Relaxed surfaces of EuHfSc22Te12Se24 (Pmm2)

Miller indices refer to the conventional cell with roughly a = 11.9 Å, b = 10.8 Å, c = 12.6 Å. A slab's termination, or an adsorbate's site, needn't be the most stable one. Unless it was free, the lattice is the bulk crystal's, which may come from another functional.

A (010) slab (1 Eu, 1 Hf, 22 Sc, 24 Se and 12 Te atoms, net moment 6.9 μB), relaxed in r2SCAN+rVV10 with the first 30 atoms held:
60
Lattice="11.927 0 0 0 12.5614 0 0 0 23.5573" pbc="T T F"
Se 0 2.348 10.422
Se 3.977 2.353 10.426
Se 7.95 2.353 10.426
Sc 1.988 4.167 10.413
Sc 5.964 4.162 10.424
Sc 9.939 4.167 10.413
Te 0 6.279 10.431
Sc 2.024 8.363 10.387
Sc 5.964 8.405 10.411
Sc 9.903 8.363 10.387
Se 3.976 10.222 10.427
Se 7.951 10.222 10.427
Te 3.991 6.272 10.542
Te 7.936 6.272 10.542
Se 0 10.158 10.531
Te 5.964 0.002 13.107
Sc 0 2.134 13.107
Sc 3.98 2.124 13.107
Sc 7.947 2.124 13.107
Se 1.986 3.924 13.107
Se 5.964 3.916 13.107
Se 9.941 3.924 13.107
Se 1.99 8.609 13.107
Se 5.964 8.634 13.107
Se 9.937 8.609 13.107
Hf 0 10.386 13.107
Sc 3.992 10.441 13.107
Sc 7.935 10.441 13.107
Te 1.96 12.528 13.107
Te 9.967 12.528 13.107
Te 2.111 0.137 7.128
Te 9.816 0.137 7.128
Te 5.964 0.048 7.345
Eu 0 10.412 7.588
Se 5.964 3.918 7.74
Se 5.964 8.739 7.749
Se 1.97 3.876 7.752
Se 9.957 3.876 7.752
Se 2.216 8.582 7.77
Se 9.711 8.582 7.77
Sc 0 2.134 7.853
Sc 3.992 2.199 7.86
Sc 7.935 2.199 7.86
Sc 3.994 10.447 7.877
Sc 7.933 10.447 7.877
Sc 1.986 4.138 15.648
Sc 5.964 4.127 15.648
Sc 9.942 4.138 15.648
Sc 5.964 8.406 15.648
Sc 2.013 8.382 15.656
Sc 9.914 8.382 15.656
Se 0 2.445 15.808
Se 3.97 2.441 15.806
Se 7.957 2.441 15.806
Se 0 10.096 15.78
Se 3.971 10.096 15.815
Se 7.956 10.096 15.815
Te 0 6.279 16.28
Te 3.981 6.268 16.261
Te 7.946 6.268 16.261

A (010) slab (1 Eu, 1 Hf, 22 Sc, 24 Se and 12 Te atoms, net moment 7 μB), relaxed in r2SCAN+rVV10 with the first 30 atoms held:
60
Lattice="11.927 0 0 0 12.5614 0 0 0 23.6491" pbc="T T F"
Te 3.991 6.272 10.295
Te 7.936 6.272 10.295
Se 0 10.158 10.306
Se 0 2.348 10.415
Se 3.977 2.353 10.411
Se 7.95 2.353 10.411
Sc 1.988 4.167 10.424
Sc 5.964 4.162 10.413
Sc 9.939 4.167 10.424
Te 0 6.279 10.406
Sc 5.964 8.405 10.426
Se 3.976 10.222 10.41
Se 7.951 10.222 10.41
Sc 2.024 8.363 10.45
Sc 9.903 8.363 10.45
Te 5.964 0.035 13.107
Te 2.096 0.119 13.107
Te 9.831 0.119 13.107
Sc 0 2.125 13.107
Sc 4.006 2.19 13.107
Sc 7.921 2.19 13.107
Se 1.985 3.985 13.107
Se 5.964 4.039 13.107
Se 9.942 3.985 13.107
Se 2.169 8.503 13.107
Se 9.758 8.503 13.107
Se 5.964 8.618 13.107
Eu 0 10.476 13.107
Sc 3.994 10.46 13.107
Sc 7.933 10.46 13.107
Te 1.939 12.492 7.224
Te 5.964 12.546 7.222
Te 9.988 12.492 7.224
Se 1.981 8.709 7.626
Se 9.946 8.709 7.626
Se 1.992 3.789 7.697
Se 5.964 3.794 7.691
Se 9.935 3.789 7.697
Se 5.964 8.736 7.695
Hf 0 10.335 7.843
Sc 0 2.124 7.884
Sc 3.982 2.119 7.881
Sc 7.945 2.119 7.881
Sc 3.997 10.43 7.87
Sc 7.93 10.43 7.87
Sc 1.983 4.155 15.664
Sc 5.964 4.189 15.673
Sc 9.944 4.155 15.664
Sc 2.008 8.361 15.677
Sc 5.964 8.404 15.668
Sc 9.919 8.361 15.677
Se 0 2.442 15.782
Se 3.992 2.482 15.794
Se 7.935 2.482 15.794
Se 3.984 10.101 15.793
Se 7.943 10.101 15.793
Se 0 9.951 16.025
Te 0 6.224 16.288
Te 3.984 6.274 16.377
Te 7.943 6.274 16.377

A (101) slab (2 Eu, 2 Hf, 44 Sc, 48 Se and 24 Te atoms, net moment 13.9 μB), relaxed in r2SCAN+rVV10 with the first 40 atoms held:
120
Lattice="10.7541 0 0 0 17.3218 0 0 0 30.2683" pbc="T T F"
Se 2.697 7.171 13.54
Se 8.057 7.171 13.54
Se 5.377 15.844 13.527
Se 0 15.798 13.568
Sc 5.377 1.2 13.733
Te 0 4.081 13.734
Te 5.377 4.105 13.711
Sc 0 6.986 13.691
Sc 5.377 7.002 13.679
Se 0 9.662 13.667
Sc 2.657 9.863 13.676
Sc 8.097 9.863 13.676
Te 2.701 12.768 13.708
Te 8.053 12.768 13.708
Sc 2.683 15.668 13.696
Sc 8.071 15.668 13.696
Sc 0 1.17 13.798
Se 2.696 1.032 13.889
Se 8.058 1.032 13.889
Se 5.377 9.709 13.87
Se 5.377 1.267 16.406
Se 2.801 9.955 16.379
Se 7.953 9.955 16.379
Se 0 1.177 16.491
Hf 5.377 9.79 16.536
Sc 2.694 1.088 16.575
Sc 8.06 1.088 16.575
Sc 0 3.866 16.637
Sc 5.377 3.932 16.611
Te 0 6.683 16.596
Te 5.377 6.887 16.59
Eu 0 9.725 16.598
Sc 2.657 12.65 16.611
Sc 8.097 12.65 16.611
Te 2.812 15.521 16.598
Te 7.942 15.521 16.598
Se 2.696 3.768 16.77
Se 8.058 3.768 16.77
Se 5.377 12.449 16.755
Se 0 12.649 16.812
Se 2.972 1.991 7.178
Se 7.783 1.991 7.178
Se 5.377 10.533 7.428
Se 0 10.392 7.502
Eu 0 1.391 7.742
Te 2.752 7.281 7.9
Te 8.002 7.281 7.9
Te 0 15.649 7.898
Te 5.377 16.03 7.891
Sc 2.701 10.136 8.046
Sc 8.053 10.136 8.046
Hf 5.377 1.564 8.064
Se 0 4.333 8.136
Sc 2.688 4.448 8.15
Sc 8.066 4.448 8.15
Se 2.697 12.843 8.145
Se 8.057 12.843 8.145
Sc 5.377 13.026 8.139
Se 5.377 4.303 8.21
Sc 0 12.888 8.238
Se 5.377 13.09 10.734
Te 5.377 1.392 10.816
Sc 0 4.223 10.837
Se 2.69 4.404 10.751
Se 8.064 4.404 10.751
Sc 2.672 7.126 10.801
Sc 8.082 7.126 10.801
Te 2.856 10.025 10.818
Te 7.898 10.025 10.818
Sc 2.686 12.948 10.849
Sc 8.068 12.948 10.849
Se 0 13.006 10.837
Sc 0 15.772 10.771
Sc 5.377 15.785 10.799
Te 0 1.33 10.884
Sc 5.377 4.342 10.866
Se 0 6.926 11.006
Se 5.377 6.977 11.02
Se 2.695 15.612 11.011
Se 8.059 15.612 11.011
Se 0 3.97 19.327
Se 5.377 3.993 19.284
Se 2.695 12.654 19.293
Se 8.059 12.654 19.293
Te 5.377 9.578 19.426
Te 2.75 0.913 19.465
Te 8.004 0.913 19.465
Sc 2.683 3.813 19.526
Sc 8.071 3.813 19.526
Sc 5.377 6.638 19.479
Sc 0 6.657 19.47
Sc 0 12.493 19.547
Sc 5.377 12.492 19.541
Sc 2.687 15.318 19.476
Sc 8.067 15.318 19.476
Se 2.691 6.537 19.556
Se 8.063 6.537 19.556
Te 0 9.582 19.64
Se 0 15.227 19.561
Se 5.377 15.195 19.569
Sc 2.69 0.808 22.249
Sc 8.064 0.808 22.249
Sc 2.683 6.566 22.159
Sc 8.071 6.566 22.159
Se 0 6.735 22.204
Se 5.377 6.732 22.159
Sc 0 15.238 22.16
Sc 5.377 15.234 22.167
Se 2.691 15.405 22.177
Se 8.064 15.405 22.177
Sc 5.377 9.455 22.252
Te 2.707 3.675 22.409
Te 8.047 3.675 22.409
Sc 0 9.469 22.373
Te 5.377 12.322 22.404
Te 0 12.362 22.45
Se 0 0.443 22.817
Se 5.377 0.428 22.835
Se 2.719 9.075 22.875
Se 8.035 9.075 22.875
